Relaxed structures from a DFT study of the aqueous cleavage of the Si-Si bond of SiH(OH)-Si on an edge of a ten-atom cage cut from silicon and capped with H, as on a (100) face (a cluster model of silicon) by water; 3 further explicit waters

They can include metastable forms and fragments. Learned potentials proposed many of the starting structures.

The reactants' complex (24 H, 5 O and 10 Si atoms, singlet), relaxed in B3LYP-D4 in a continuum of water:
39
pbc="F F F"
O -2.494 -0.362 0.783
Si -1.602 0.927 0.216
Si 0.564 0.97 1.135
Si 1.631 2.958 0.48
Si 1.771 3.055 -1.86
Si 3.015 1.22 -2.631
Si 1.967 -0.777 -1.982
Si 1.829 -0.848 0.361
Si -0.185 -0.845 -2.915
Si -1.454 0.968 -2.132
Si -0.389 2.962 -2.774
O -2.709 -0.429 3.526
O -1.802 -2.851 0.248
O -0.374 -1.725 4.123
O -0.472 -3.834 2.398
H -2.203 -1.295 0.551
H -2.342 2.134 0.675
H 0.479 0.921 2.626
H 0.87 4.133 0.99
H 2.999 3.012 1.067
H 2.435 4.326 -2.273
H 3.127 1.273 -4.115
H 4.393 1.274 -2.067
H 2.761 -1.941 -2.475
H 1.219 -2.133 0.794
H 3.203 -0.781 0.935
H -0.091 -0.792 -4.401
H -0.851 -2.13 -2.555
H -2.822 0.921 -2.727
H -1.186 4.131 -2.309
H -0.308 3.028 -4.26
H -2.721 -0.424 2.539
H -3.492 -0.937 3.787
H -1.297 -3.232 1.015
H -1.213 -2.934 -0.517
H -1.211 -1.231 3.934
H 0.338 -1.103 3.907
H -0.411 -3.084 3.046
H -0.971 -4.526 2.858

The products' complex (24 H, 5 O and 10 Si atoms, singlet), relaxed in B3LYP-D4 in a continuum of water:
39
pbc="F F F"
O -1.36 -2.09 3.774
Si 0.156 -1.869 3.173
Si 0.39 0.191 2.051
Si -1.386 0.701 0.606
Si -1.009 2.715 -0.568
Si 1.016 3.704 0.086
Si 2.78 2.207 -0.308
Si 2.415 0.192 0.865
Si 2.869 1.707 -2.599
Si 0.846 0.696 -3.227
Si -0.913 2.206 -2.857
O 0.01 -2.955 -0.478
O -2.753 -3.152 -0.263
O 0.639 -3.09 2.173
O -3.489 -2.127 2.152
H -2.146 -2.085 3.16
H 1.045 -1.946 4.358
H 0.456 1.295 3.054
H -2.65 0.818 1.382
H -1.56 -0.397 -0.381
H -2.133 3.66 -0.306
H 1.235 4.962 -0.682
H 0.964 4.056 1.532
H 4.067 2.82 0.132
H 2.399 -0.935 -0.108
H 3.548 -0.05 1.804
H 3.065 2.945 -3.404
H 4.015 0.794 -2.872
H 0.884 0.251 -4.647
H -0.673 3.435 -3.663
H -2.209 1.614 -3.296
H 0.42 -3.666 -0.996
H 0.425 -3.041 1.209
H -1.78 -3.062 -0.385
H -3.142 -2.626 -0.979
H 0.316 -2.132 -0.895
H 0.63 -0.506 -2.376
H -3.237 -2.502 1.269
H -4.15 -2.74 2.508

An intermediate (24 H, 5 O and 10 Si atoms, singlet), relaxed in B3LYP-D4 in a continuum of water:
39
pbc="F F F"
O -0.42 2.941 -1.443
Si -1.437 2.153 -0.373
Si -2.273 0.164 -1.305
Si -3.029 -1.328 0.357
Si -1.702 -3.224 0.768
Si -0.948 -4.087 -1.278
Si 0.5 -2.525 -2.259
Si -0.799 -0.693 -2.931
Si 2.143 -1.817 -0.737
Si 1.141 -0.756 1.106
Si 0.146 -2.64 2.095
O 1.104 3.586 1.948
O 1.39 4.733 -0.316
O -0.658 1.895 1.073
O 3.125 2.066 2.438
H 0.122 2.409 -2.048
H -2.481 3.157 -0.071
H -3.487 0.611 -2.055
H -4.387 -1.78 -0.068
H -3.217 -0.556 1.62
H -2.589 -4.231 1.427
H -0.228 -5.371 -1.041
H -2.09 -4.386 -2.191
H 1.098 -3.113 -3.496
H 0.085 0.43 -3.366
H -1.623 -1.07 -4.116
H 3.006 -3.009 -0.454
H 3.024 -0.882 -1.506
H 2.385 -0.634 1.985
H -0.398 -2.334 3.456
H 0.966 -3.881 2.277
H 1.29 4.12 1.085
H 0.362 2.939 1.683
H 0.732 4.194 -0.816
H 1.064 5.646 -0.354
H 1.924 3.007 2.159
H -0.102 1.031 1.1
H 2.846 1.142 2.285
H 3.414 2.092 3.365

A reactant or product on its own (18 H, 2 O and 10 Si atoms, singlet), relaxed in B3LYP-D4 in a continuum of water:
30
pbc="F F F"
O 3.21 -1.629 -1.272
Si 2.68 -0.618 -2.474
O 3.308 0.909 -2.322
Si 0.332 -0.701 -2.347
Si -0.553 1.422 -1.879
Si -0.061 2.142 0.314
Si -2.082 2.317 1.494
Si -3.105 0.206 1.561
Si -1.699 -1.313 2.671
Si 0.303 -1.503 1.46
Si 1.323 0.611 1.432
Si -0.258 -2.263 -0.701
H 4.163 -1.791 -1.182
H 3.212 -1.057 -3.788
H 3.07 1.451 -1.553
H -0.174 -1.151 -3.677
H -2.032 1.383 -2.054
H -0.01 2.406 -2.856
H 0.614 3.47 0.252
H -2.973 3.309 0.829
H -1.829 2.783 2.886
H -4.438 0.281 2.222
H -3.311 -0.266 0.164
H -1.437 -0.817 4.051
H -2.358 -2.645 2.777
H 1.21 -2.489 2.115
H 2.652 0.551 0.765
H 1.539 1.071 2.833
H 0.431 -3.554 -0.972
H -1.725 -2.519 -0.749
